Relaxed crystal structures

CuGaS2 (P21/m), relaxed in r2SCAN+rVV10:
{"group": "P2_1/m", "cell": {"a": 6.482, "b": 3.733, "c": 6.486, "beta": 94.89}, "sites": [["Ga", "2e", 0.7307, 0.25, 0.1422], ["Cu", "2e", 0.2376, 0.75, 0.2303], ["S", "2e", 0.9036, 0.75, 0.2709], ["S", "2e", 0.4087, 0.25, 0.2413]]}

CuAlS2 (P-3m1), relaxed in r2SCAN+rVV10:
{"group": "P-3m1", "cell": {"a": 3.703, "c": 12.634}, "sites": [["Cu", "2d", "1/3", "2/3", 0.0673], ["S", "2d", "2/3", "1/3", 0.1257], ["Al", "2d", "2/3", "1/3", 0.2978], ["S", "2d", "1/3", "2/3", 0.3723]]}

CuSH (P-3m1), relaxed in HSE06+D3:
{"group": "P-3m1", "cell": {"a": 3.898, "c": 6.364}, "sites": [["Cu", "2d", "1/3", "2/3", 0.1969], ["S", "2d", "2/3", "1/3", 0.2413], ["H", "2d", "2/3", "1/3", 0.4549]]}

Cu3Ga7S12 (P-4), relaxed in HSE06+D3:
{"group": "P-4", "cell": {"a": 5.214, "c": 15.959}, "sites": [["Cu", "1a", 0, 0, 0], ["Ga", "1c", 0.5, 0.5, 0], ["Cu", "2g", 0, 0.5, 0.1651], ["Ga", "2g", 0.5, 0, 0.1669], ["Ga", "2e", 0, 0, 0.3446], ["Ga", "2f", 0.5, 0.5, 0.3433], ["S", "4h", 0.2522, 0.248, 0.0829], ["S", "4h", 0.2465, 0.7506, 0.2486], ["S", "4h", 0.2459, 0.2558, 0.4192]]}

CuIn3S5 (C222), relaxed in HSE06+D3:
{"group": "C222", "cell": {"a": 5.553, "b": 27.545, "c": 5.525}, "sites": [["Cu", "4g", 0, 0.201, 0], ["In", "4h", 0, 0.7003, 0.5], ["In", "4g", 0, 0.591, 0], ["In", "4h", 0, 0.0911, 0.5], ["S", "4k", 0.25, 0.25, 0.229], ["S", "8l", 0.762, 0.1517, 0.2375], ["S", "8l", 0.2506, 0.043, 0.2508]]}

Cu7Ga11S20 (P222), relaxed in HSE06+D3:
{"group": "P222", "cell": {"a": 5.293, "b": 5.189, "c": 26.383}, "sites": [["Cu", "1a", 0, 0, 0], ["Ga", "1e", 0.5, 0.5, 0], ["Cu", "2s", 0, 0.5, 0.0997], ["Ga", "2r", 0.5, 0, 0.0996], ["Cu", "2q", 0, 0, 0.2001], ["Ga", "2t", 0.5, 0.5, 0.1988], ["Cu", "2s", 0, 0.5, 0.2996], ["Ga", "2r", 0.5, 0, 0.2989], ["Ga", "2q", 0, 0, 0.4065], ["Ga", "2t", 0.5, 0.5, 0.4058], ["S", "4u", 0.249, 0.2502, 0.0498], ["S", "4u", 0.2481, 0.7512, 0.1495], ["S", "4u", 0.2505, 0.2527, 0.2492], ["S", "4u", 0.2483, 0.752, 0.3487], ["S", "4u", 0.2455, 0.2562, 0.4513]]}

Cu9Ga13S24 (P-4), relaxed in HSE06+D3:
{"group": "P-4", "cell": {"a": 5.252, "c": 31.583}, "sites": [["Cu", "1a", 0, 0, 0], ["Ga", "1c", 0.5, 0.5, 0], ["Cu", "2g", 0, 0.5, 0.0831], ["Ga", "2g", 0.5, 0, 0.0831], ["Cu", "2f", 0.5, 0.5, 0.1662], ["Ga", "2e", 0, 0, 0.1661], ["Cu", "2g", 0.5, 0, 0.2487], ["Ga", "2g", 0, 0.5, 0.2496], ["Cu", "2e", 0, 0, 0.3319], ["Ga", "2f", 0.5, 0.5, 0.3329], ["Ga", "2g", 0, 0.5, 0.4213], ["Ga", "2g", 0.5, 0, 0.422], ["S", "4h", 0.2525, 0.2501, 0.0415], ["S", "4h", 0.2502, 0.7527, 0.1246], ["S", "4h", 0.2464, 0.2507, 0.2077], ["S", "4h", 0.2529, 0.7479, 0.2907], ["S", "4h", 0.2507, 0.2465, 0.3738], ["S", "4h", 0.2444, 0.7536, 0.4592]]}

Cu9Ga13S24 (P-4), relaxed in HSE06+D3:
{"group": "P-4", "cell": {"a": 5.27, "c": 31.004}, "sites": [["Ga", "1a", 0, 0, 0], ["Ga", "1c", 0.5, 0.5, 0], ["Ga", "2g", 0.5, 0, 0.0872], ["Cu", "2f", 0.5, 0.5, 0.162], ["Ga", "2e", 0, 0, 0.1629], ["Cu", "2g", 0.5, 0, 0.2474], ["Ga", "2g", 0, 0.5, 0.2468], ["Cu", "2e", 0, 0, 0.3314], ["Ga", "2f", 0.5, 0.5, 0.3313], ["Cu", "2g", 0, 0.5, 0.4157], ["Ga", "2g", 0.5, 0, 0.4157], ["Cu", "1d", 0.5, 0.5, 0.5], ["Ga", "1b", 0, 0, 0.5], ["S", "4h", 0.2444, 0.2576, 0.0429], ["S", "4h", 0.2341, 0.7399, 0.1198], ["S", "4h", 0.2488, 0.2493, 0.2049], ["S", "4h", 0.2493, 0.7467, 0.2892], ["S", "4h", 0.253, 0.25, 0.3735], ["S", "4h", 0.2499, 0.7528, 0.4578]]}
